Relaxed crystal structures

NiS (R3m), relaxed in r2SCAN:
{"group": "R3m", "cell": {"a": 9.562, "c": 3.153}, "sites": [["Ni", "9b", 0.9126, 0.0874, 0.4755], ["S", "9b", 0.112, 0.888, 0.0003]]}

Pd17Se15 (Pm-3m), no spin, relaxed in r2SCAN:
{"group": "Pm-3m", "cell": {"a": 10.696}, "sites": [["Pd", "1b", 0.5, 0.5, 0.5], ["Pd", "3d", 0.5, 0, 0], ["Pd", "6e", 0.2402, 0, 0], ["Pd", "24m", 0.3514, 0.3514, 0.1502], ["Se", "6f", 0.2586, 0.5, 0.5], ["Se", "12i", 0, 0.2301, 0.2301], ["Se", "12j", 0.5, 0.1694, 0.1694]]}
